Relaxed surfaces of SiBeCu2Te4 (Pmn21)

Miller indices refer to the conventional cell with roughly a = 8.1 Å, b = 7.1 Å, c = 6.7 Å. A slab's termination, or an adsorbate's site, needn't be the most stable one. Unless it was free, the lattice is the bulk crystal's, which may come from another functional.

A (010) slab (4 Be, 8 Cu, 4 Si and 16 Te atoms), relaxed in r2SCAN+rVV10:
32
Lattice="6.7951 0 0 0 8.1262 0 0 0 26.2186" pbc="T T F"
Te 0.761 2.064 6.997
Te 0.761 6.063 6.997
Cu 3.117 2.062 7.731
Cu 3.117 6.064 7.731
Si 0.088 0 8.341
Be 0.141 4.063 8.348
Te 4.317 0 8.393
Te 4.44 4.063 8.358
Te 1.001 0 10.702
Be 3.46 0 10.666
Te 0.895 4.063 10.652
Si 3.443 4.063 10.694
Cu 0.005 2.025 11.857
Te 4.264 1.984 11.946
Cu 0.005 6.101 11.857
Te 4.264 6.143 11.946
Te 0.867 2.08 14.273
Te 0.867 6.047 14.273
Cu 3.402 2.038 14.362
Cu 3.402 6.088 14.362
Si 0.046 0 15.525
Te 4.399 4.063 15.517
Te 4.293 0 15.566
Be 0.062 4.063 15.552
Te 0.919 4.063 17.826
Te 1.042 0 17.861
Be 3.538 0 17.871
Si 3.486 4.063 17.877
Cu 6.515 2.001 18.488
Cu 6.515 6.125 18.488
Te 4.158 1.999 19.222
Te 4.158 6.127 19.222

A (110) slab (4 Be, 8 Cu, 4 Si and 16 Te atoms), relaxed in r2SCAN+rVV10:
32
Lattice="6.7951 0 0 0 10.8329 0 0 0 24.1141" pbc="T T F"
Te 4.424 2.391 7.066
Te 0.814 10.693 7.557
Be 6.614 1.998 7.911
Cu 3.199 0.439 8.033
Te 4.127 6.2 8.328
Te 0.946 3.931 8.629
Si 3.506 3.861 8.92
Cu 6.464 6.029 9.088
Te 4.306 9.984 9.849
Si 0.063 10.062 9.899
Cu 3.486 7.617 10.331
Te 0.93 7.716 10.401
Cu 0.017 3.18 10.922
Te 4.281 3.062 11.24
Be 3.48 0.724 11.496
Te 1.016 0.888 11.55
Te 4.414 6.897 12.565
Be 0.083 7.061 12.619
Te 0.884 4.723 12.875
Cu 3.415 4.605 13.192
Te 4.327 0.068 13.714
Cu 0.088 0.167 13.783
Si 3.46 8.556 14.215
Te 0.908 8.634 14.265
Cu 3.066 1.756 15.026
Si 0.109 3.924 15.194
Te 4.344 3.854 15.485
Te 0.729 1.585 15.786
Cu 6.597 7.346 16.081
Be 3.216 5.787 16.203
Te 4.211 7.925 16.557
Te 1.026 5.394 17.048

A (120) slab (8 Be, 16 Cu, 8 Si and 32 Te atoms), relaxed in r2SCAN+rVV10 with the first 28 atoms held:
64
Lattice="6.7951 0 0 0 17.7611 0 0 0 28.4424" pbc="T T F"
Cu 6.761 6.531 11.454
Te 4.225 6.587 11.48
Te 0.828 11.26 12.008
Cu 3.364 11.241 12.067
Te 4.363 13.561 12.308
Be 0.028 13.59 12.373
Be 3.425 0.453 12.792
Te 0.965 0.482 12.857
Cu 6.761 2.802 13.098
Te 4.225 2.783 13.156
Te 0.828 7.456 13.685
Cu 3.364 7.512 13.711
Si 0.012 9.865 13.997
Te 4.257 9.863 13.992
Si 3.41 14.503 14.445
Te 0.86 14.506 14.451
Cu 6.761 16.856 14.732
Te 4.225 16.912 14.757
Te 0.828 3.824 15.286
Cu 3.364 3.805 15.345
Te 4.363 6.125 15.585
Be 0.028 6.154 15.651
Te 0.965 10.807 16.135
Be 3.425 10.779 16.069
Te 4.225 13.108 16.434
Cu 6.761 13.127 16.375
Te 0.828 0.02 16.963
Cu 3.364 0.077 16.988
Te 0.834 4.608 7.326
Te 4.495 7.229 7.529
Cu 3.212 5.137 7.865
Te 0.742 0.797 8.656
Si 6.555 6.424 8.696
Te 4.433 3.262 9.015
Be 0.146 3.11 9.152
Cu 3.095 1.194 9.293
Be 3.592 8.101 9.596
Te 1.133 8.225 9.633
Te 3.993 10.446 9.725
Cu 6.312 9.978 10.306
Te 0.703 14.808 10.303
Si 0.056 17.226 10.715
Te 4.28 17.306 10.718
Cu 3.064 15.16 10.93
Te 0.901 4.164 11.216
Si 3.452 4.173 11.168
Te 4.299 2.444 17.226
Si 0.054 2.435 17.275
Cu 6.462 9.208 17.513
Te 0.882 7.062 17.725
Si 3.453 7.142 17.728
Te 4.101 9.561 18.14
Cu 2.914 14.39 18.137
Te 0.595 13.923 18.717
Te 4.53 16.143 18.809
Be 0.194 16.267 18.847
Cu 6.493 5.414 19.15
Be 3.544 3.497 19.29
Te 1.035 3.345 19.427
Si 3.157 0.183 19.746
Te 4.14 5.81 19.786
Cu 6.61 1.47 20.577
Te 1.097 17.139 20.914
Te 4.232 1.999 21.117

A (210) slab (6 Be, 12 Cu, 6 Si and 24 Te atoms), relaxed in r2SCAN+rVV10 with the first 16 atoms held:
48
Lattice="6.7951 0 0 0 16.4712 0 0 0 22.5786" pbc="T T F"
Be 0.028 1.027 10.735
Te 4.363 0.965 10.7
Te 4.225 5.115 10.664
Cu 6.761 5.055 10.677
Si 0.012 9.248 10.727
Te 4.257 9.243 10.724
Te 4.225 13.305 10.746
Cu 6.761 13.285 10.687
Be 3.425 11.218 11.844
Te 0.828 15.411 11.833
Te 0.86 3.002 11.855
Si 3.41 2.996 11.852
Te 0.828 7.129 11.914
Cu 3.364 7.19 11.901
Te 0.965 11.28 11.879
Cu 3.364 15.431 11.891
Te 3.984 7.125 6.987
Te 4.017 15.428 7.018
Te 4.295 11.346 7.09
Te 4.393 3.193 7.17
Cu 6.302 7.293 7.761
Cu 6.358 15.602 7.788
Be 6.484 11.407 7.972
Te 1.06 5.371 8.17
Te 0.827 13.453 8.213
Cu 3.492 1.095 8.318
Be 3.514 5.18 8.274
Cu 3.448 9.232 8.292
Te 0.856 9.339 8.33
Si 3.411 13.372 8.321
Te 0.923 1.111 8.455
Si 6.49 3.345 8.485
Si 3.093 8.9 14.094
Te 4.32 11.134 14.124
Te 4.253 2.905 14.249
Cu 0.05 3.013 14.286
Be 0.116 7.064 14.305
Cu 0.095 11.15 14.26
Si 0.013 15.344 14.257
Te 4.458 6.874 14.408
Te 4.224 15.263 14.366
Be 3.087 0.837 14.607
Cu 2.904 4.952 14.818
Cu 2.96 13.114 14.791
Te 0.995 9.052 15.409
Te 0.897 0.899 15.489
Te 0.586 5.12 15.592
Te 0.62 13.288 15.561
